Relaxed point defects in SeCa (P63/mmc)

Each is one defect in a periodic cell, named by the atoms that it adds and removes. Nearby atoms may have rearranged, and its site needn't be the most stable one. Unless it was free, the lattice is the bulk crystal's, which may come from another functional.

One Ca vacancy (Ca27Se28, charge -1, atomic moments summing to 0.6 μB), relaxed in r2SCAN:
55
Lattice="-8.2852 -7.1752 0 -10.3565 3.5876 0 0 0 -14.1798" pbc="T T T"
Se -8.286 -4.787 -12.456
Se -14.501 -1.192 -12.457
Se -10.366 -1.202 -12.452
Se -2.065 -1.202 -12.455
Se -12.414 -4.79 -12.449
Se -6.218 -1.207 -12.446
Se -8.286 2.398 -12.444
Ca -10.347 -5.994 -10.639
Ca -16.569 -2.384 -10.639
Ca -12.429 -2.392 -10.639
Ca -8.299 -2.398 -10.64
Ca -4.145 -2.398 -10.639
Ca -10.36 1.191 -10.64
Ca -6.213 1.186 -10.64
Se -12.405 -4.795 -8.828
Se -8.284 -4.789 -8.823
Se -14.501 -1.196 -8.822
Se -10.363 -1.201 -8.827
Se -6.219 -1.211 -8.832
Se -2.064 -1.205 -8.822
Se -8.283 2.394 -8.835
Ca -14.476 -3.607 -7.09
Ca -12.428 -0.007 -7.077
Ca -8.291 0.013 -7.084
Ca -4.162 -0.028 -7.094
Ca -8.278 -7.154 -7.034
Ca -10.324 -3.594 -7.036
Ca -6.243 -3.606 -7.03
Se -10.414 -6.018 -5.384
Se -16.505 -2.435 -5.387
Se -12.419 -2.393 -5.359
Se -4.144 -2.406 -5.359
Se -8.285 -2.325 -5.401
Se -10.366 1.2 -5.36
Se -6.203 1.186 -5.352
Ca -12.365 -4.796 -3.549
Ca -6.262 -1.258 -3.548
Ca -14.555 -1.213 -3.549
Ca -10.303 -1.244 -3.549
Ca -2.057 -1.154 -3.548
Ca -8.296 2.442 -3.549
Se -10.417 -6.018 -1.717
Se -16.507 -2.433 -1.709
Se -12.421 -2.392 -1.74
Se -4.144 -2.405 -1.739
Se -8.287 -2.319 -1.7
Se -10.366 1.201 -1.738
Se -6.207 1.189 -1.746
Ca -8.282 -7.152 -0.065
Ca -10.325 -3.593 -0.066
Ca -6.246 -3.602 -0.071
Ca -14.476 -3.604 -0.009
Ca -12.429 -0.006 -0.021
Ca -8.291 0.014 -0.012
Ca -4.162 -0.024 -0.006

Se in place of one Ca atom (Ca27Se29, charge -4), relaxed in r2SCAN:
56
Lattice="-8.2852 -7.1752 0 -10.3565 3.5876 0 0 0 -14.1798" pbc="T T T"
Ca -14.206 -3.695 -14.081
Ca -4.368 -0.206 -14.08
Ca -8.337 0.283 -14.084
Se -8.275 -4.79 -12.487
Se -14.474 -1.194 -12.456
Se -10.371 -1.189 -12.456
Se -2.068 -1.227 -12.457
Se -12.318 -4.872 -12.371
Se -6.338 -1.255 -12.373
Se -8.259 2.514 -12.376
Ca -10.305 -6.024 -10.683
Ca -12.413 -2.393 -10.677
Ca -8.346 -2.418 -10.681
Ca -4.146 -2.402 -10.677
Ca -16.559 -2.335 -10.685
Ca -10.359 1.2 -10.677
Ca -6.213 1.189 -10.632
Se -12.406 -4.786 -8.825
Se -8.282 -4.788 -8.839
Se -14.492 -1.188 -8.836
Se -10.368 -1.2 -8.831
Se -6.223 -1.219 -8.826
Se -2.062 -1.211 -8.832
Se -8.295 2.404 -8.827
Ca -14.469 -3.611 -7.098
Ca -12.431 -0.003 -7.084
Ca -8.285 0.031 -7.093
Ca -4.174 -0.02 -7.093
Ca -8.29 -7.135 -7.015
Ca -10.318 -3.607 -7.015
Ca -6.247 -3.611 -7.014
Se -10.461 -6.029 -5.458
Se -16.47 -2.457 -5.468
Se -8.28 -2.28 -5.459
Se -12.415 -2.387 -5.386
Se -4.144 -2.412 -5.378
Se -10.377 1.205 -5.389
Se -6.218 1.194 -5.359
Ca -14.582 -1.263 -3.559
Ca -10.271 -1.237 -3.559
Ca -2.082 -1.085 -3.551
Ca -12.364 -4.812 -3.528
Ca -6.281 -1.255 -3.527
Ca -8.315 2.47 -3.534
Se -8.261 -4.806 -2.53
Se -4.186 -2.517 -1.758
Se -12.296 -2.376 -1.763
Se -10.431 1.293 -1.771
Se -6.22 1.175 -1.724
Se -16.003 -2.732 -1.614
Se -8.296 -1.77 -1.613
Se -2.634 0.89 -1.601
Ca -8.296 -6.881 -0.483
Ca -6.453 -3.764 -0.483
Ca -10.08 -3.734 -0.494
Ca -12.422 -0.009 -0.045

Se in place of one Ca atom (Ca27Se29, charge -1, atomic moments summing to 0.7 μB), relaxed in r2SCAN:
56
Lattice="-8.2852 -7.1752 0 -10.3565 3.5876 0 0 0 -14.1798" pbc="T T T"
Ca -4.226 -0.085 -14.139
Se -8.29 -4.819 -12.459
Se -6.266 -1.273 -12.465
Se -10.363 -1.245 -12.468
Se -12.433 -4.827 -12.427
Se -14.495 -1.221 -12.447
Se -2.075 -1.24 -12.425
Se -8.289 2.346 -12.448
Ca -16.558 -2.38 -10.655
Ca -10.335 -5.991 -10.63
Ca -12.42 -2.398 -10.64
Ca -8.291 -2.407 -10.64
Ca -4.133 -2.403 -10.637
Ca -10.354 1.19 -10.65
Ca -6.208 1.18 -10.648
Se -6.185 -1.18 -8.851
Se -8.257 2.432 -8.867
Se -12.377 -4.775 -8.821
Se -8.258 -4.767 -8.823
Se -14.465 -1.173 -8.842
Se -10.342 -1.163 -8.844
Se -2.041 -1.154 -8.791
Ca -18.552 -3.551 -7.061
Ca -14.45 -3.57 -7.096
Ca -6.175 -3.602 -7.064
Ca -10.302 -3.523 -7.067
Ca -12.405 0.031 -7.087
Ca -4.169 0.015 -7.099
Ca -8.256 0.11 -7.133
Se -8.183 -2.196 -5.522
Se -16.473 -2.418 -5.425
Se -12.423 -2.355 -5.389
Se -4.1 -2.355 -5.363
Se -10.348 1.221 -5.371
Se -6.159 1.232 -5.351
Se -10.309 -5.955 -5.322
Se -9.28 -4.289 -3.616
Ca -10.338 -1.323 -3.597
Ca -6.212 -1.221 -3.583
Ca -8.299 2.449 -3.56
Ca -12.343 -4.74 -3.49
Ca -14.585 -1.235 -3.543
Ca -2.044 -1.226 -3.497
Se -8.296 -2.445 -1.766
Se -16.513 -2.49 -1.686
Se -12.443 -2.402 -1.711
Se -4.171 -2.443 -1.733
Se -10.365 1.13 -1.745
Se -6.236 1.135 -1.738
Se -10.483 -6.174 -1.594
Ca -6.222 -3.699 -0.062
Ca -10.377 -3.667 -0.036
Ca -14.496 -3.637 -0.009
Ca -12.439 -0.028 -0.012
Ca -8.317 -0.021 -0.021
Ca -10.339 3.549 -0.044

Se in place of one Ca atom (Ca27Se29, charge -3, atomic moments summing to 0.6 μB), relaxed in r2SCAN:
56
Lattice="-8.2852 -7.1752 0 -10.3565 3.5876 0 0 0 -14.1798" pbc="T T T"
Ca -14.239 -3.704 -14.071
Ca -4.301 -0.145 -14.128
Ca -8.332 0.19 -14.138
Se -8.27 -4.792 -12.459
Se -14.492 -1.194 -12.48
Se -10.379 -1.208 -12.468
Se -2.053 -1.21 -12.485
Se -12.314 -4.855 -12.385
Se -6.304 -1.256 -12.429
Se -8.28 2.481 -12.426
Ca -10.312 -6.019 -10.652
Ca -16.562 -2.355 -10.665
Ca -12.426 -2.387 -10.663
Ca -8.327 -2.403 -10.668
Ca -4.149 -2.395 -10.687
Ca -10.366 1.198 -10.682
Ca -6.22 1.187 -10.641
Se -12.417 -4.784 -8.836
Se -8.29 -4.778 -8.834
Se -14.502 -1.176 -8.847
Se -10.38 -1.192 -8.841
Se -6.227 -1.206 -8.843
Se -2.075 -1.208 -8.843
Se -8.306 2.401 -8.847
Ca -14.484 -3.602 -7.113
Ca -12.447 0.007 -7.093
Ca -8.305 0.023 -7.096
Ca -4.173 -0.004 -7.091
Ca -8.303 -7.122 -7.025
Ca -10.332 -3.597 -7.024
Ca -6.26 -3.599 -7.022
Se -16.48 -2.444 -5.475
Se -10.462 -5.999 -5.431
Se -12.429 -2.376 -5.391
Se -4.157 -2.39 -5.385
Se -8.304 -2.294 -5.437
Se -10.399 1.222 -5.397
Se -6.243 1.193 -5.37
Ca -14.554 -1.222 -3.605
Ca -10.319 -1.192 -3.577
Ca -2.091 -1.066 -3.553
Ca -8.333 2.459 -3.577
Ca -12.442 -4.797 -3.548
Ca -6.298 -1.258 -3.538
Se -7.924 -5.034 -2.417
Se -4.177 -2.473 -1.768
Se -12.319 -2.385 -1.76
Se -10.425 1.286 -1.777
Se -15.979 -2.72 -1.673
Se -8.36 -1.93 -1.665
Se -6.234 1.15 -1.734
Se -10.826 -6.141 -1.646
Ca -8.287 -6.985 -0.314
Ca -10.165 -3.681 -0.291
Ca -6.361 -3.72 -0.324
Ca -12.427 -0.01 -0.06

Ca in place of one Se atom (Ca29Se27, charge +2), relaxed in r2SCAN:
56
Lattice="-8.2852 -7.1752 0 -10.3565 3.5876 0 0 0 -14.1798" pbc="T T T"
Se -12.501 -4.813 -12.464
Se -6.342 -1.448 -12.451
Se -14.8 -1.198 -12.464
Se -2.169 -1.25 -12.455
Se -10.392 -1.268 -12.411
Se -8.312 2.307 -12.406
Ca -7.567 -4.178 -12.087
Ca -10.488 -6.054 -10.679
Ca -12.399 -2.41 -10.613
Ca -4.183 -2.441 -10.597
Ca -6.173 1.165 -10.632
Ca -10.462 1.266 -10.633
Ca -16.257 -2.737 -10.403
Ca -8.4 -1.793 -10.291
Se -8.179 -4.651 -9.304
Se -12.424 -4.766 -8.834
Se -14.443 -1.22 -8.791
Se -2.096 -1.158 -8.809
Se -6.156 -1.122 -8.754
Se -10.482 -1.091 -8.693
Se -8.277 2.248 -8.742
Ca -10.387 -3.557 -7.093
Ca -6.194 -3.578 -7.115
Ca -4.121 0.047 -7.053
Ca -10.357 3.548 -7.093
Ca -14.477 -3.611 -7.035
Ca -8.28 -0.006 -6.955
Ca -12.479 0.052 -7.013
Se -10.319 -5.943 -5.42
Se -16.597 -2.389 -5.43
Se -12.415 -2.402 -5.351
Se -8.29 -2.432 -5.386
Se -4.182 -2.365 -5.38
Se -10.359 1.208 -5.339
Se -6.199 1.208 -5.319
Ca -8.304 -4.809 -3.588
Ca -14.495 -1.22 -3.643
Ca -6.229 -1.18 -3.59
Ca -2.028 -1.164 -3.606
Ca -12.439 -4.798 -3.531
Ca -10.383 -1.207 -3.537
Ca -8.291 2.361 -3.54
Se -4.016 -2.338 -1.852
Se -10.389 -6.008 -1.769
Se -16.598 -2.445 -1.8
Se -12.514 -2.396 -1.721
Se -8.319 -2.44 -1.747
Se -6.249 1.139 -1.703
Se -10.375 1.161 -1.711
Ca -6.008 -3.538 -0.484
Ca -10.487 -3.639 -0.093
Ca -14.587 -3.64 -0.011
Ca -8.334 -0.058 -0.007
Ca -12.442 -0.027 -0.001
Ca -4.162 -0.01 -0.027
Ca -0.061 -0.041 -0.026

Ca in place of one Se atom (Ca29Se27, charge +4), relaxed in r2SCAN:
56
Lattice="-8.2852 -7.1752 0 -10.3565 3.5876 0 0 0 -14.1798" pbc="T T T"
Ca -14.597 -3.683 -14.151
Ca -12.354 -0.055 -14.154
Ca -8.241 -0.06 -14.171
Ca -4.128 -0.05 -14.167
Ca -8.262 -3.511 -12.745
Se -12.438 -4.852 -12.435
Se -10.262 -1.475 -12.433
Se -6.27 -1.466 -12.417
Se -14.483 -1.267 -12.441
Se -2.077 -1.253 -12.417
Se -8.336 2.31 -12.395
Ca -12.367 -2.436 -10.552
Ca -10.653 -6.167 -10.537
Ca -16.269 -2.586 -10.534
Ca -4.171 -2.505 -10.549
Ca -6.189 1.234 -10.537
Ca -10.426 1.302 -10.512
Ca -8.288 -1.792 -10.196
Se -8.28 -4.643 -10.112
Se -12.43 -4.752 -8.754
Se -14.494 -1.211 -8.743
Se -2.092 -1.182 -8.733
Se -10.447 -1.096 -8.68
Se -6.108 -1.11 -8.687
Se -8.29 2.349 -8.744
Ca -14.518 -3.594 -7.017
Ca -10.444 -3.513 -6.998
Ca -6.129 -3.529 -7.008
Ca -12.477 0.035 -6.994
Ca -4.102 0.069 -6.987
Ca -10.361 3.477 -6.997
Ca -8.26 0.025 -6.929
Se -10.299 -5.923 -5.354
Se -16.629 -2.377 -5.371
Se -12.455 -2.391 -5.335
Se -8.281 -2.425 -5.282
Se -4.151 -2.336 -5.326
Se -10.346 1.176 -5.295
Se -6.202 1.21 -5.288
Ca -14.552 -1.18 -3.662
Ca -12.457 -4.821 -3.559
Ca -10.403 -1.243 -3.56
Ca -1.99 -1.17 -3.59
Ca -8.286 -4.825 -3.506
Ca -6.193 -1.182 -3.529
Ca -8.255 2.354 -3.516
Se -12.67 -2.34 -1.821
Se -3.932 -2.323 -1.831
Se -16.653 -2.454 -1.651
Se -10.299 1.031 -1.725
Se -6.201 1.121 -1.674
Se -10.317 -6.015 -1.648
Se -8.272 -2.659 -1.436
Ca -10.873 -3.59 -0.307
Ca -5.692 -3.613 -0.318
Ca -10.381 3.293 -0.093

Ca in place of one Se atom (Ca29Se27, charge +3, atomic moments summing to 0.2 μB), relaxed in r2SCAN:
56
Lattice="-8.2852 -7.1752 0 -10.3565 3.5876 0 0 0 -14.1798" pbc="T T T"
Ca -14.57 -3.692 -14.17
Ca -12.368 -0.062 -14.164
Ca -8.264 -0.076 -14.17
Ca -4.137 -0.082 -14.177
Ca -8.273 -3.625 -12.469
Se -12.415 -4.861 -12.446
Se -10.262 -1.472 -12.41
Se -6.287 -1.478 -12.399
Se -14.493 -1.275 -12.439
Se -2.083 -1.264 -12.426
Se -8.309 2.293 -12.4
Ca -10.546 -6.125 -10.568
Ca -16.373 -2.55 -10.567
Ca -4.163 -2.479 -10.568
Ca -12.383 -2.424 -10.566
Ca -6.161 1.246 -10.565
Ca -10.432 1.292 -10.551
Ca -8.29 -1.689 -10.156
Se -8.273 -4.523 -9.631
Se -12.415 -4.755 -8.782
Se -14.502 -1.214 -8.779
Se -2.093 -1.171 -8.756
Se -8.287 2.349 -8.775
Se -10.474 -1.052 -8.672
Se -6.09 -1.066 -8.676
Ca -10.39 -3.52 -7.068
Ca -6.186 -3.544 -7.084
Ca -14.505 -3.592 -7.045
Ca -12.502 0.038 -6.998
Ca -4.092 0.071 -6.987
Ca -10.358 3.508 -7.037
Ca -8.269 0.045 -6.92
Se -10.29 -5.921 -5.393
Se -16.62 -2.373 -5.421
Se -12.429 -2.402 -5.356
Se -8.284 -2.415 -5.293
Se -4.182 -2.358 -5.344
Se -10.366 1.191 -5.307
Se -6.2 1.212 -5.294
Ca -14.535 -1.217 -3.663
Ca -12.444 -4.826 -3.572
Ca -2.027 -1.198 -3.585
Ca -8.281 -4.837 -3.532
Ca -10.39 -1.23 -3.542
Ca -6.199 -1.213 -3.525
Ca -8.27 2.34 -3.53
Se -16.577 -2.497 -1.768
Se -12.594 -2.38 -1.804
Se -3.992 -2.39 -1.809
Se -10.375 -6.07 -1.75
Se -10.319 1.094 -1.695
Se -6.209 1.097 -1.683
Se -8.276 -2.634 -1.476
Ca -10.744 -3.675 -0.301
Ca -5.817 -3.702 -0.3
Ca -10.363 3.485 -0.038

One Se vacancy (Ca64Se63, charge +2), relaxed in r2SCAN:
127
Lattice="0 0 14.1798 16.5704 0 0 8.2852 14.3504 0" pbc="T T T"
Ca 6.236 3.592 0.006
Ca 10.335 3.592 0.006
Ca 4.159 7.19 0.006
Ca 8.285 7.174 0.01
Ca 12.412 7.19 0.006
Ca 16.571 7.177 0
Ca 6.208 10.741 0.006
Ca 10.362 10.74 0.006
Ca 14.502 10.763 0.002
Ca 18.639 10.763 0.002
Ca 12.431 14.347 0
Ca 16.57 14.346 0.002
Ca 20.71 14.348 0
Se 4.063 2.399 1.732
Se 8.285 2.391 1.737
Se 12.507 2.4 1.732
Se 14.531 5.905 1.732
Se 18.61 5.904 1.732
Se 6.205 5.973 1.738
Se 10.366 5.973 1.738
Se 8.285 9.577 1.738
Se 12.427 9.566 1.737
Se 16.571 9.553 1.738
Se 20.714 9.566 1.737
Se 10.309 13.218 1.732
Se 14.488 13.16 1.738
Se 18.653 13.16 1.738
Se 22.832 13.218 1.732
Ca 16.57 11.957 3.548
Ca 6.244 1.191 3.555
Ca 10.327 1.192 3.555
Ca 4.147 4.784 3.559
Ca 8.285 4.791 3.558
Ca 12.423 4.785 3.559
Ca 6.221 8.365 3.558
Ca 10.349 8.365 3.558
Ca 14.486 8.397 3.555
Ca 18.654 8.397 3.555
Ca 12.445 11.933 3.555
Ca 20.695 11.933 3.555
Ca 8.285 11.952 3.559
Ca 2.289 1.069 3.683
Ca 14.281 1.069 3.682
Ca 16.57 5.034 3.683
Se 16.571 2.391 4.934
Se 4.183 2.392 5.394
Se 8.285 2.392 5.363
Se 12.388 2.392 5.394
Se 6.212 5.978 5.368
Se 10.358 5.978 5.368
Se 14.479 6.012 5.394
Se 18.663 6.012 5.394
Se 8.285 9.568 5.368
Se 12.427 9.565 5.363
Se 16.57 9.565 5.358
Se 20.714 9.565 5.363
Se 10.375 13.119 5.394
Se 22.765 13.119 5.394
Se 14.498 13.154 5.359
Se 18.642 13.154 5.358
Ca 2.095 3.6 7.077
Ca 6.237 3.596 7.109
Ca 10.333 3.597 7.108
Ca 14.476 3.6 7.077
Ca 4.163 7.19 7.109
Ca 8.285 7.174 7.086
Ca 12.408 7.19 7.109
Ca 16.571 7.21 7.125
Ca 6.211 10.737 7.108
Ca 10.36 10.737 7.109
Ca 14.501 10.763 7.096
Ca 18.64 10.763 7.096
Ca 8.285 14.322 7.077
Ca 12.459 14.332 7.125
Ca 16.57 14.348 7.096
Ca 20.682 14.332 7.125
Se 2.055 1.205 8.8
Se 6.221 1.198 8.835
Se 10.349 1.198 8.835
Se 14.516 1.205 8.8
Se 4.137 4.779 8.816
Se 8.285 4.79 8.832
Se 12.434 4.779 8.816
Se 16.571 4.763 8.8
Se 6.22 8.367 8.832
Se 10.35 8.367 8.832
Se 14.494 8.375 8.835
Se 18.648 8.375 8.835
Se 8.285 11.965 8.816
Se 12.429 11.95 8.835
Se 16.571 11.958 8.826
Se 20.712 11.951 8.835
Ca 4.16 2.391 10.613
Ca 8.285 2.397 10.65
Ca 12.411 2.391 10.613
Ca 16.571 2.392 10.617
Ca 6.239 5.993 10.623
Ca 10.332 5.993 10.623
Ca 14.492 5.994 10.613
Ca 18.65 5.994 10.613
Ca 8.285 9.539 10.623
Ca 16.571 9.57 10.645
Ca 20.718 9.564 10.65
Ca 10.366 13.14 10.613
Ca 22.775 13.14 10.613
Ca 14.502 13.153 10.645
Ca 18.639 13.153 10.645
Ca 12.424 9.564 10.65
Se 4.2 4.815 12.408
Se 12.371 4.815 12.408
Se 8.285 11.892 12.408
Se 2.031 1.218 12.486
Se 6.201 1.205 12.463
Se 10.369 1.206 12.463
Se 14.539 1.219 12.486
Se 16.571 4.737 12.486
Se 8.285 4.788 12.458
Se 6.218 8.368 12.458
Se 10.352 8.368 12.458
Se 14.497 8.354 12.464
Se 18.644 8.354 12.464
Se 12.413 11.964 12.463
Se 16.57 11.958 12.458
Se 20.728 11.964 12.463
Ca 2.239 3.683 14.032
Ca 14.332 3.684 14.031
Ca 8.285 14.156 14.031

Se in place of one Ca atom (Ca63Se65, charge +2), relaxed in r2SCAN:
128
Lattice="0 0 14.1798 16.5704 0 0 8.2852 14.3504 0" pbc="T T T"
Se -0.001 0 0.001
Ca 4.148 0 0
Ca 8.281 0 0
Ca 12.415 0 0
Ca 6.211 3.588 0.004
Ca 10.352 3.588 0.004
Ca 14.489 3.598 -0.001
Ca 18.642 3.598 0.001
Ca 8.281 7.174 0.004
Ca 12.424 7.175 0.001
Ca 20.709 7.175 0
Ca 10.358 10.752 -0.001
Ca 22.775 10.753 0.001
Se 16.565 2.17 1.602
Se 10.155 13.265 1.602
Se 22.97 13.262 1.608
Se 4.125 2.384 1.73
Se 8.281 2.384 1.724
Se 12.437 2.384 1.73
Se 6.203 5.983 1.724
Se 10.36 5.983 1.724
Se 14.511 5.953 1.736
Se 18.623 5.954 1.737
Se 8.282 9.581 1.73
Se 12.409 9.594 1.737
Se 16.567 9.567 1.731
Se 20.724 9.592 1.736
Se 14.465 13.155 1.738
Se 18.667 13.154 1.736
Ca 6.214 1.2 3.55
Ca 10.349 1.199 3.549
Ca 4.145 4.784 3.55
Ca 8.282 4.783 3.543
Ca 12.418 4.784 3.55
Ca 6.213 8.365 3.55
Ca 14.498 8.371 3.549
Ca 18.637 8.372 3.549
Ca 16.568 11.956 3.549
Ca 2.085 1.206 3.555
Ca 14.476 1.204 3.555
Ca 16.567 4.868 3.609
Ca 10.351 8.364 3.55
Ca 8.279 11.936 3.556
Ca 12.499 11.915 3.61
Ca 20.639 11.917 3.605
Se 16.567 2.405 5.304
Se 10.364 13.148 5.302
Se 22.77 13.149 5.307
Se 4.133 2.389 5.365
Se 8.281 2.391 5.354
Se 12.43 2.388 5.365
Se 6.209 5.98 5.355
Se 10.354 5.979 5.355
Se 14.493 5.987 5.369
Se 18.641 5.987 5.369
Se 8.282 9.573 5.365
Se 12.43 9.56 5.369
Se 16.567 9.567 5.354
Se 20.705 9.562 5.368
Se 14.504 13.153 5.368
Se 18.631 13.153 5.368
Ca 4.153 0 7.089
Ca 8.282 0 7.09
Ca 12.41 0 7.09
Ca 16.567 0 7.09
Ca 6.22 3.594 7.079
Ca 10.344 3.593 7.079
Ca 14.488 3.599 7.089
Ca 18.645 3.6 7.09
Ca 8.282 7.165 7.079
Ca 12.424 7.175 7.09
Ca 16.567 7.186 7.101
Ca 20.709 7.176 7.089
Ca 10.36 10.751 7.09
Ca 14.506 10.758 7.101
Ca 18.629 10.757 7.101
Ca 22.774 10.751 7.09
Se 6.219 1.197 8.811
Se 10.346 1.197 8.812
Se 4.144 4.791 8.811
Se 8.282 4.784 8.825
Se 12.42 4.789 8.812
Se 16.567 4.777 8.814
Se 6.207 8.364 8.811
Se 10.356 8.364 8.811
Se 14.495 8.371 8.825
Se 18.639 8.371 8.825
Se 12.419 11.962 8.815
Se 16.567 11.96 8.825
Se 20.715 11.962 8.816
Se 2.079 1.203 8.877
Se 14.485 1.202 8.873
Se 8.282 11.946 8.875
Ca 4.214 2.436 10.571
Ca 8.283 2.395 10.631
Ca 12.354 2.432 10.575
Ca 16.565 2.414 10.624
Ca 6.213 5.979 10.631
Ca 10.351 5.979 10.631
Ca 14.498 5.986 10.63
Ca 18.636 5.986 10.63
Ca 8.281 9.484 10.572
Ca 12.431 9.567 10.63
Ca 16.567 9.567 10.637
Ca 20.704 9.567 10.63
Ca 10.371 13.144 10.625
Ca 22.763 13.146 10.625
Ca 14.5 13.151 10.63
Ca 18.635 13.151 10.63
Se 6.18 1.196 12.444
Se 10.382 1.196 12.444
Se 4.123 4.757 12.443
Se 8.281 4.783 12.449
Se 12.438 4.759 12.443
Se 16.567 4.77 12.45
Se 6.225 8.397 12.444
Se 10.338 8.397 12.444
Se 14.488 8.368 12.457
Se 18.645 8.367 12.456
Se 12.411 11.967 12.45
Se 16.567 11.967 12.456
Se 20.723 11.966 12.45
Se 1.87 1.085 12.577
Se 14.685 1.089 12.573
Se 8.282 12.179 12.577
Ca 16.567 7.177 14.176
Ca 14.496 10.763 14.177
Ca 18.637 10.762 14.176

One Ca vacancy (Ca63Se64, charge -2), relaxed in r2SCAN:
127
Lattice="0 0 14.1798 16.5704 0 0 8.2852 14.3504 0" pbc="T T T"
Ca 16.571 7.18 0.002
Ca 12.433 14.348 0.002
Ca 20.711 14.348 0.002
Se 4.147 2.401 1.735
Se 8.286 2.395 1.731
Se 12.426 2.401 1.735
Se 16.572 2.392 1.738
Se 6.217 5.981 1.73
Se 10.356 5.981 1.73
Se 14.49 5.978 1.735
Se 18.653 5.978 1.735
Se 8.286 9.565 1.73
Se 12.426 9.566 1.732
Se 16.571 9.576 1.736
Se 20.717 9.566 1.732
Se 10.351 13.147 1.735
Se 22.792 13.147 1.735
Se 14.508 13.151 1.736
Se 18.636 13.151 1.736
Ca 2.072 1.196 3.545
Ca 6.206 1.201 3.545
Ca 10.367 1.202 3.545
Ca 14.5 1.196 3.545
Ca 4.135 4.778 3.545
Ca 8.286 4.783 3.545
Ca 12.437 4.778 3.545
Ca 16.571 4.783 3.545
Ca 6.215 8.37 3.545
Ca 10.357 8.371 3.545
Ca 14.499 8.359 3.545
Ca 18.643 8.359 3.545
Ca 8.286 11.968 3.545
Ca 12.419 11.963 3.545
Ca 16.571 11.958 3.545
Ca 20.724 11.963 3.545
Se 4.147 2.401 5.355
Se 8.286 2.395 5.358
Se 12.426 2.401 5.355
Se 16.571 2.392 5.351
Se 6.217 5.981 5.36
Se 10.356 5.981 5.36
Se 14.49 5.978 5.355
Se 18.652 5.977 5.355
Se 8.286 9.565 5.36
Se 12.426 9.566 5.358
Se 16.571 9.576 5.354
Se 20.717 9.565 5.358
Se 10.351 13.147 5.355
Se 22.792 13.147 5.355
Se 14.508 13.15 5.354
Se 18.635 13.151 5.354
Ca 8.287 0.004 7.097
Ca 6.204 3.58 7.098
Ca 10.369 3.58 7.098
Ca 8.286 7.175 7.092
Ca 12.441 7.169 7.098
Ca 16.571 7.18 7.088
Ca 20.702 7.169 7.098
Ca 10.358 10.777 7.098
Ca 14.497 10.761 7.097
Ca 18.646 10.761 7.097
Ca 22.784 10.777 7.098
Ca 12.433 14.348 7.088
Ca 20.711 14.348 7.088
Ca 16.572 0.042 7.158
Ca 14.537 3.567 7.158
Ca 18.606 3.567 7.159
Se 2.153 1.15 8.762
Se 6.228 1.196 8.824
Se 10.345 1.196 8.824
Se 14.42 1.15 8.762
Se 4.15 4.788 8.822
Se 8.286 4.787 8.818
Se 12.422 4.788 8.822
Se 16.572 4.876 8.762
Se 6.217 8.37 8.818
Se 10.355 8.37 8.818
Se 14.494 8.383 8.824
Se 18.649 8.382 8.824
Se 12.435 11.948 8.824
Se 20.708 11.948 8.824
Se 8.286 11.951 8.822
Se 16.572 11.959 8.822
Ca 4.041 2.367 10.635
Ca 8.287 2.387 10.635
Ca 12.533 2.367 10.635
Ca 14.574 5.904 10.635
Ca 18.569 5.903 10.635
Ca 6.202 5.972 10.635
Ca 10.371 5.972 10.635
Ca 8.286 9.583 10.635
Ca 12.433 9.57 10.635
Ca 16.572 9.557 10.635
Ca 20.71 9.57 10.635
Ca 14.491 13.161 10.635
Ca 18.653 13.161 10.635
Ca 10.328 13.258 10.635
Ca 22.816 13.258 10.635
Se 6.228 1.196 12.445
Se 10.345 1.196 12.445
Se 4.15 4.788 12.447
Se 12.422 4.788 12.447
Se 14.494 8.383 12.445
Se 18.649 8.383 12.445
Se 12.435 11.948 12.445
Se 20.708 11.948 12.445
Se 8.286 11.951 12.447
Se 16.571 11.959 12.447
Se 2.153 1.15 12.507
Se 14.42 1.15 12.507
Se 8.286 4.787 12.451
Se 16.572 4.876 12.508
Se 6.218 8.37 12.451
Se 10.355 8.37 12.451
Ca 16.572 0.042 14.111
Ca 14.537 3.567 14.111
Ca 18.606 3.567 14.111
Ca 8.287 0.004 14.172
Ca 6.204 3.58 14.172
Ca 10.369 3.58 14.171
Ca 8.286 7.175 14.177
Ca 12.441 7.17 14.172
Ca 20.702 7.169 14.172
Ca 10.358 10.777 14.172
Ca 14.497 10.762 14.173
Ca 18.646 10.761 14.173
Ca 22.784 10.777 14.172
